Relaxed crystal structures

Ca3Ta4O12F2 (R-3m), relaxed in r2SCAN:
{"group": "R-3m", "cell": {"a": 7.422, "c": 17.81}, "sites": [["Ca", "9d", 0.5, 0, 0.5], ["Ta", "3b", 0, 0, 0.5], ["Ta", "9e", 0.5, 0, 0], ["O", "18h", 0.1236, 0.8764, 0.6913], ["O", "18h", 0.1302, 0.8698, 0.4415], ["F", "6c", 0, 0, 0.138]]}

Mg3Ta4O12F2 (P21/c), relaxed in r2SCAN:
{"group": "P2_1/n", "cell": {"a": 4.73, "b": 4.733, "c": 21.51, "beta": 89.97}, "sites": [["Mg", "2a", 0, 0, 0], ["Mg", "4e", 0.5132, 0.4929, 0.2137], ["Ta", "4e", 0.4809, 0.519, 0.0717], ["Ta", "4e", 0.9714, 0.0296, 0.1411], ["O", "4e", 0.3114, 0.3112, 0], ["O", "4e", 0.7953, 0.2056, 0.0736], ["O", "4e", 0.1984, 0.8021, 0.0747], ["O", "4e", 0.3003, 0.2952, 0.1388], ["O", "4e", 0.7057, 0.7007, 0.1381], ["O", "4e", 0.8121, 0.1859, 0.2116], ["F", "4e", 0.1995, 0.7971, 0.2119]]}

Mg3Ta4O12F2 (C2/c), relaxed in r2SCAN:
{"group": "C2/c", "cell": {"a": 33.203, "b": 5.706, "c": 5.068, "beta": 94.15}, "sites": [["Mg", "4e", 0, 0.1599, 0.25], ["Mg", "8f", 0.2132, 0.3478, 0.8471], ["Ta", "8f", 0.0683, 0.3228, 0.7907], ["Ta", "8f", 0.1454, 0.1754, 0.3255], ["O", "8f", 0.0411, 0.3948, 0.4499], ["O", "8f", 0.0339, 0.116, 0.9258], ["O", "8f", 0.1094, 0.1264, 0.6351], ["O", "8f", 0.1043, 0.3738, 0.1331], ["O", "8f", 0.1722, 0.1073, 0.01], ["O", "8f", 0.1804, 0.3806, 0.4918], ["F", "8f", 0.2466, 0.3992, 0.1879]]}

Mg3Nb4O12F2 (C2/c), relaxed in r2SCAN:
{"group": "C2/c", "cell": {"a": 33.262, "b": 5.708, "c": 5.062, "beta": 94.07}, "sites": [["Mg", "4e", 0, 0.1644, 0.25], ["Mg", "8f", 0.2132, 0.3452, 0.8464], ["Nb", "8f", 0.0682, 0.3174, 0.7844], ["Nb", "8f", 0.1454, 0.1805, 0.3183], ["O", "8f", 0.0409, 0.3943, 0.4493], ["O", "8f", 0.0339, 0.116, 0.9255], ["O", "8f", 0.1093, 0.1258, 0.6324], ["O", "8f", 0.1044, 0.3741, 0.1302], ["O", "8f", 0.1724, 0.1081, 0.0084], ["O", "8f", 0.1803, 0.3801, 0.4912], ["F", "8f", 0.2463, 0.3999, 0.1874]]}

Ca3Nb4O12F2 (C2/c), relaxed in r2SCAN:
{"group": "C2/c", "cell": {"a": 35.497, "b": 5.718, "c": 5.241, "beta": 89.79}, "sites": [["Ca", "4e", 0, 0.2255, 0.25], ["Ca", "8f", 0.2127, 0.2655, 0.7481], ["Nb", "8f", 0.0698, 0.3131, 0.8016], ["Nb", "8f", 0.1418, 0.188, 0.2999], ["O", "8f", 0.0418, 0.4319, 0.5146], ["O", "8f", 0.0376, 0.0946, 0.907], ["O", "8f", 0.1089, 0.141, 0.6243], ["O", "8f", 0.1028, 0.361, 0.125], ["O", "8f", 0.1689, 0.0709, 0.007], ["O", "8f", 0.1753, 0.4018, 0.4], ["F", "8f", 0.2518, 0.4969, 0.0048]]}

Ca3Nb4O12Cl2 (C2/c), relaxed in r2SCAN:
{"group": "C2/c", "cell": {"a": 39.301, "b": 5.654, "c": 5.203, "beta": 90.27}, "sites": [["Ca", "4e", 0, 0.2295, 0.25], ["Ca", "8f", 0.1935, 0.2619, 0.7544], ["Nb", "8f", 0.0635, 0.31, 0.8081], ["Nb", "8f", 0.129, 0.1926, 0.3126], ["O", "8f", 0.038, 0.4334, 0.521], ["O", "8f", 0.0342, 0.0901, 0.9121], ["O", "8f", 0.0991, 0.1373, 0.6319], ["O", "8f", 0.0932, 0.3612, 0.1343], ["O", "8f", 0.1547, 0.066, 0.0243], ["O", "8f", 0.1569, 0.4172, 0.4311], ["Cl", "8f", 0.2238, 0.244, 0.2494]]}

Sr3Nb4O12F2 (C2/c), relaxed in r2SCAN:
{"group": "C2/c", "cell": {"a": 36.66, "b": 5.926, "c": 5.344, "beta": 89.83}, "sites": [["Sr", "4e", 0, 0.2331, 0.25], ["Sr", "8f", 0.2101, 0.2604, 0.7491], ["Nb", "8f", 0.0705, 0.3181, 0.803], ["Nb", "8f", 0.1391, 0.1833, 0.3015], ["O", "8f", 0.0435, 0.4423, 0.5241], ["O", "8f", 0.0391, 0.1036, 0.8906], ["O", "8f", 0.1074, 0.152, 0.6226], ["O", "8f", 0.1022, 0.3507, 0.1233], ["O", "8f", 0.1654, 0.058, 0.0198], ["O", "8f", 0.1715, 0.3938, 0.3837], ["F", "8f", 0.2514, 0.4979, 0.0015]]}

Mg3Ta4O12F2 (P3), relaxed in r2SCAN:
{"group": "P3", "cell": {"a": 7.73, "c": 4.668}, "sites": [["Mg", "3d", 0.1008, 0.4512, 0.48], ["Ta", "3d", 0.2725, 0.2361, 0.9758], ["Ta", "1c", "2/3", "1/3", 0.4581], ["O", "3d", 0.4271, 0.155, 0.2567], ["O", "3d", 0.5789, 0.8783, 0.247], ["O", "3d", 0.7696, 0.816, 0.7937], ["O", "3d", 0.4877, 0.3876, 0.7278], ["F", "1a", 0, 0, 0.2168], ["F", "1b", "1/3", "2/3", 0.6817]]}
